Relaxed surfaces of SnTa2O6 (P-1)

Miller indices refer to the conventional cell with roughly a = 5.4 Å, b = 7.6 Å, c = 8.9 Å, alpha = 101.8°, beta = 117.0°, gamma = 110.5°. A slab's termination, or an adsorbate's site, needn't be the most stable one. Unless it was free, the lattice is the bulk crystal's, which may come from another functional.

A (001) slab (24 O, 4 Sn and 8 Ta atoms), relaxed in r2SCAN:
36
Lattice="5.3826 0 0 -2.67 7.1258 0 0 0 29.6666" pbc="T T F"
Sn -0.456 5.954 8.112
O 2.872 0.681 8.839
O 1.265 5.069 8.923
O -1.498 5.556 9.982
O -0.284 2.061 10.061
Ta 3.428 1.353 10.446
Ta 2.165 4.975 10.52
O 2.343 3.011 10.67
O 1.155 6.621 11.098
O 1.64 0.704 11.535
O 0.467 4.321 11.807
Ta 0.57 2.355 11.907
Ta -0.609 5.987 12.145
O 4.289 1.814 12.431
O 3.102 5.201 12.387
O 1.377 2.336 13.67
O -0.308 6.49 13.854
Sn 3.028 3.297 14.606
Sn 0.998 0.543 15.06
O 1.664 4.475 15.813
O 2.648 1.504 15.997
O -0.263 2.026 17.235
O -1.747 5.764 17.279
Ta 1.964 4.979 17.522
Ta 3.455 1.484 17.759
O 0.888 6.644 17.86
O 2.386 3.136 18.132
O 0.201 4.344 18.569
O 1.683 0.828 18.997
Ta -0.809 5.99 19.147
Ta 0.598 2.487 19.22
O 4.309 1.778 19.606
O 2.853 5.41 19.684
O 0.091 5.897 20.743
O 1.153 3.159 20.828
Sn 1.812 5.011 21.555
